Relaxed structures from a DFT study of the aqueous cleavage of the Si-N bond of Si(NH2)3-N(SiH3)2 (a cluster model of silicon nitride) by H2F3⁻; 3 further explicit waters

They can include metastable forms and fragments. Learned potentials proposed many of the starting structures.

The reactants' complex (3 F, 20 H, 4 N, 3 O and 3 Si atoms, charge -1, singlet), relaxed in B3LYP-D4 in a continuum of water:
33
pbc="F F F"
N -0.242 -1.187 0.348
Si -0.103 0.236 1.483
N 1.524 0.651 1.322
N -0.609 -0.281 3.011
N -1.203 1.431 0.909
Si -2.931 1.189 1.007
Si -0.537 2.923 0.283
F 0.226 -0.373 -2.148
F 3.177 -2.604 -0.873
F 1.794 -3.002 0.906
O -2.203 0.449 -2.662
O 2.752 0.071 -1.403
O 1.224 -2.761 -2.845
H -1.168 -1.626 0.372
H -0.067 -0.893 -0.656
H 2.013 1.21 2.017
H 2.043 0.555 0.444
H -0.125 -1.01 3.531
H -1.173 0.308 3.62
H -3.608 1.918 -0.089
H -3.481 1.67 2.301
H -3.213 -0.263 0.893
H -1.683 3.795 -0.074
H 0.29 2.696 -0.925
H 0.289 3.624 1.297
H 0.457 -1.927 0.575
H 2.477 -2.818 0.059
H -1.267 0.181 -2.468
H -2.245 1.39 -2.439
H 1.825 -0.011 -1.732
H 3.005 -0.856 -1.207
H 0.803 -1.889 -2.655
H 1.959 -2.798 -2.2

The products' complex (3 F, 20 H, 4 N, 3 O and 3 Si atoms, charge -1, singlet), relaxed in B3LYP-D4 in a continuum of water:
33
pbc="F F F"
N 0.499 2.835 -1.392
Si 1.075 1.265 -0.949
N 2.61 0.71 -0.395
N -0.226 -0.077 -1.024
N 1.38 -1.774 1.016
Si 1.539 -3.366 0.361
Si 0.725 -1.299 2.55
F 1.466 0.895 -2.577
F -2.836 0.587 -0.467
F 0.573 1.511 0.695
O -2.284 2.55 -2.196
O -2.962 -1.844 0.502
O -2.017 2.078 1.556
H 1.963 -1.055 0.556
H -1.338 2.677 -1.948
H 3.369 0.575 -1.059
H 2.958 1.005 0.514
H 0.007 -0.815 -0.342
H -1.196 0.242 -0.793
H 0.488 -4.223 0.962
H 2.863 -3.987 0.635
H 1.363 -3.322 -1.114
H -0.625 -0.693 2.433
H 1.622 -0.316 3.205
H 0.604 -2.506 3.406
H -2.958 -0.927 0.118
H -0.268 -0.525 -1.943
H 0.859 3.252 -2.248
H 0.399 3.539 -0.663
H -2.58 1.831 -1.589
H -3.603 -2.334 -0.032
H -1.061 1.981 1.389
H -2.411 1.53 0.832

An intermediate (3 F, 20 H, 4 N, 3 O and 3 Si atoms, charge -1, singlet), relaxed in B3LYP-D4 in a continuum of water:
33
pbc="F F F"
N 0.621 -1.059 -0.05
Si -0.523 0.462 0.454
N 0.775 1.596 -0.118
N -1.286 0.416 -1.386
N -0.012 0.318 2.215
Si 0.981 1.531 2.924
Si -0.67 -0.954 3.176
F -1.762 -0.737 0.754
F -0.309 -1.975 -2.516
F -1.64 1.724 0.721
O -2.195 -2.942 -0.946
O 1.507 1.79 -2.746
O 1.723 -0.822 -3.728
H 0.409 -1.466 -0.982
H -2.166 -2.24 -0.269
H 0.577 2.573 0.098
H 1.715 1.405 0.23
H -1.059 1.267 -1.904
H -2.306 0.362 -1.336
H 2.403 1.477 2.476
H 0.998 1.371 4.403
H 0.508 2.914 2.646
H -2.12 -0.829 3.49
H 0.032 -0.984 4.49
H -0.456 -2.297 2.569
H 1.193 1.711 -1.786
H -0.975 -0.388 -1.959
H 0.517 -1.822 0.624
H 1.613 -0.81 -0.048
H -1.501 -2.652 -1.591
H 0.787 2.242 -3.21
H 0.957 -1.284 -3.299
H 1.662 0.101 -3.394

An intermediate (3 F, 20 H, 4 N, 3 O and 3 Si atoms, charge -1, singlet), relaxed in B3LYP-D4 in a continuum of water:
33
pbc="F F F"
N 1.381 -1.081 0.733
Si -0.381 -0.415 0.013
N -0.15 1.006 0.945
N 0.223 -0.771 -1.582
N -1.238 -1.729 0.837
Si -1.531 -3.192 -0.033
Si -1.798 -1.429 2.445
F 3.494 0.832 0.226
F -1.83 0.266 -0.692
F 2.643 2.037 2.002
O 2.144 1.33 -2.031
O -1.991 2.725 -1.807
O 0.672 3.665 -1.677
H 2.19 -0.494 0.47
H 1.367 -1.113 1.756
H 0.72 1.268 1.401
H -0.766 1.803 0.822
H -0.443 -0.76 -2.351
H 0.913 -1.505 -1.729
H -0.26 -3.843 -0.453
H -2.327 -2.965 -1.27
H -2.275 -4.143 0.829
H -2.492 -2.642 2.947
H -0.676 -1.127 3.374
H -2.752 -0.293 2.519
H -0.26 3.358 -1.705
H 1.587 -2.036 0.427
H 1.444 0.635 -1.95
H 2.694 1.191 -1.223
H -2.591 3.241 -1.249
H -1.965 1.834 -1.392
H 1.205 2.843 -1.791
H 3.05 1.5 1.191

An intermediate (3 F, 20 H, 4 N, 3 O and 3 Si atoms, charge -1, singlet), relaxed in B3LYP-D4 in a continuum of water:
33
pbc="F F F"
N 0.075 -0.055 -2.439
Si -0.275 -0.449 -0.803
N -1.669 -0.063 0.141
N 0.535 1.244 -0.224
N 1.059 -1.366 0.155
Si 0.49 -2.917 0.906
Si 2.577 -1.573 -0.81
F 1.653 0.154 2.13
F -0.91 -1.978 -1.253
F -1.624 2.93 -0.186
O -0.867 0.233 2.923
O -1.471 2.985 2.447
O -1.996 2.233 -2.693
H 0.728 0.668 -2.726
H -0.064 -0.747 -3.17
H -2.484 -0.66 0.023
H -1.947 0.92 0.187
H 0.893 1.178 0.742
H -0.184 2.001 -0.241
H -0.89 -2.761 1.391
H 1.409 -3.15 2.042
H 0.64 -4.005 -0.08
H 3.524 -2.303 0.062
H 2.265 -2.362 -2.016
H 3.084 -0.227 -1.138
H 1.352 -0.743 1.008
H 1.322 1.559 -0.797
H -1.237 0.013 2.036
H 0.11 0.216 2.756
H -1.542 2.985 1.457
H -1.256 2.054 2.674
H -1.888 2.538 -1.752
H -1.414 1.45 -2.749
